Relaxed structures: BiSb3S3

Biaxial strain was applied to BiSb3S3 in the (0001) plane. Positive strain is tensile. Indices refer to the conventional cell of the ordered crystal (R-3m). The atoms and the rest of the lattice relaxed, so that the only stress is the imposed one.

BiSb3S3 (R-3m), -2% biaxial strain in the (0001) plane, relaxed in r2SCAN+D3(BJ):
{"group": "R-3m", "cell": {"a": 3.981, "c": 82.007}, "sites": [["Bi", "6c", 0, 0, 0.0346], ["S", "6c", 0, 0, 0.0957], ["S", "6c", 0, 0, 0.3163], ["S", "6c", 0, 0, 0.3909], ["Sb", "6c", 0, 0, 0.1841], ["Sb", "6c", 0, 0, 0.2546], ["Sb", "6c", 0, 0, 0.4626]]}

BiSb3S3 (R-3m), -2% biaxial strain in the (0001) plane, relaxed in rVV10:
{"group": "R-3m", "cell": {"a": 4.069, "c": 81.026}, "sites": [["Bi", "6c", 0, 0, 0.034], ["S", "6c", 0, 0, 0.0968], ["S", "6c", 0, 0, 0.3172], ["S", "6c", 0, 0, 0.391], ["Sb", "6c", 0, 0, 0.1841], ["Sb", "6c", 0, 0, 0.254], ["Sb", "6c", 0, 0, 0.4619]]}

BiSb3S3 (R-3m), -1% biaxial strain in the (0001) plane, relaxed in r2SCAN+D3(BJ):
{"group": "R-3m", "cell": {"a": 4.022, "c": 80.549}, "sites": [["Bi", "6c", 0, 0, 0.0348], ["S", "6c", 0, 0, 0.0963], ["S", "6c", 0, 0, 0.3161], ["S", "6c", 0, 0, 0.3913], ["Sb", "6c", 0, 0, 0.1836], ["Sb", "6c", 0, 0, 0.2541], ["Sb", "6c", 0, 0, 0.4629]]}

BiSb3S3 (R-3m), -1% biaxial strain in the (0001) plane, relaxed in rVV10:
{"group": "R-3m", "cell": {"a": 4.11, "c": 79.858}, "sites": [["Bi", "6c", 0, 0, 0.0341], ["S", "6c", 0, 0, 0.0971], ["S", "6c", 0, 0, 0.3172], ["S", "6c", 0, 0, 0.3911], ["Sb", "6c", 0, 0, 0.184], ["Sb", "6c", 0, 0, 0.2538], ["Sb", "6c", 0, 0, 0.4619]]}

BiSb3S3 (R-3m), +1% biaxial strain in the (0001) plane, relaxed in r2SCAN+D3(BJ):
{"group": "R-3m", "cell": {"a": 4.103, "c": 78.037}, "sites": [["Bi", "6c", 0, 0, 0.035], ["S", "6c", 0, 0, 0.0971], ["S", "6c", 0, 0, 0.3159], ["S", "6c", 0, 0, 0.3919], ["Sb", "6c", 0, 0, 0.1834], ["Sb", "6c", 0, 0, 0.2534], ["Sb", "6c", 0, 0, 0.4629]]}

BiSb3S3 (R-3m), +1% biaxial strain in the (0001) plane, relaxed in rVV10:
{"group": "R-3m", "cell": {"a": 4.193, "c": 77.727}, "sites": [["Bi", "6c", 0, 0, 0.034], ["S", "6c", 0, 0, 0.0974], ["S", "6c", 0, 0, 0.3171], ["S", "6c", 0, 0, 0.3914], ["Sb", "6c", 0, 0, 0.1839], ["Sb", "6c", 0, 0, 0.2535], ["Sb", "6c", 0, 0, 0.4619]]}

BiSb3S3 (R-3m), +2% biaxial strain in the (0001) plane, relaxed in r2SCAN+D3(BJ):
{"group": "R-3m", "cell": {"a": 4.143, "c": 76.876}, "sites": [["Bi", "6c", 0, 0, 0.035], ["S", "6c", 0, 0, 0.0974], ["S", "6c", 0, 0, 0.3158], ["S", "6c", 0, 0, 0.3921], ["Sb", "6c", 0, 0, 0.1834], ["Sb", "6c", 0, 0, 0.2531], ["Sb", "6c", 0, 0, 0.4628]]}

BiSb3S3 (R-3m), +2% biaxial strain in the (0001) plane, relaxed in rVV10:
{"group": "R-3m", "cell": {"a": 4.235, "c": 76.718}, "sites": [["Bi", "6c", 0, 0, 0.034], ["S", "6c", 0, 0, 0.0975], ["S", "6c", 0, 0, 0.317], ["S", "6c", 0, 0, 0.3914], ["Sb", "6c", 0, 0, 0.1839], ["Sb", "6c", 0, 0, 0.2534], ["Sb", "6c", 0, 0, 0.4618]]}

BiSb3S3 (R-3m), +2% biaxial strain in the (0001) plane, other dimensions held, relaxed in r2SCAN+D3(BJ) (doubtful):
{"group": "R-3m", "cell": {"a": 4.143, "c": 79.276}, "sites": [["Bi", "6c", 0, 0, 0.0356], ["S", "6c", 0, 0, 0.0965], ["S", "6c", 0, 0, 0.3148], ["S", "6c", 0, 0, 0.3921], ["Sb", "6c", 0, 0, 0.1836], ["Sb", "6c", 0, 0, 0.2535], ["Sb", "6c", 0, 0, 0.4631]]}

BiSb3S3 (R-3m), +2% biaxial strain in the (0001) plane, other dimensions held, relaxed in rVV10:
{"group": "R-3m", "cell": {"a": 4.235, "c": 78.765}, "sites": [["Bi", "6c", 0, 0, 0.0345], ["S", "6c", 0, 0, 0.097], ["S", "6c", 0, 0, 0.3162], ["S", "6c", 0, 0, 0.3915], ["Sb", "6c", 0, 0, 0.1843], ["Sb", "6c", 0, 0, 0.2536], ["Sb", "6c", 0, 0, 0.4619]]}
